Relaxed structures from a DFT study of Pd5Al3 (Pbam)

They can include metastable forms and reference structures, such as a clean host or a free molecule. Learned potentials proposed many of the starting structures, and made any amorphous part.

A crystal (Pd5Al3), relaxed in rev-vdW-DF2:
{"group": "Pbam", "cell": {"a": 5.408, "b": 10.565, "c": 4.049}, "sites": [["Al", "2a", 0, 0, 0], ["Al", "4h", 0.1615, 0.3569, 0.5], ["Pd", "2c", 0, 0.5, 0], ["Pd", "4g", 0.095, 0.7674, 0], ["Pd", "4h", 0.1876, 0.1056, 0.5]]}
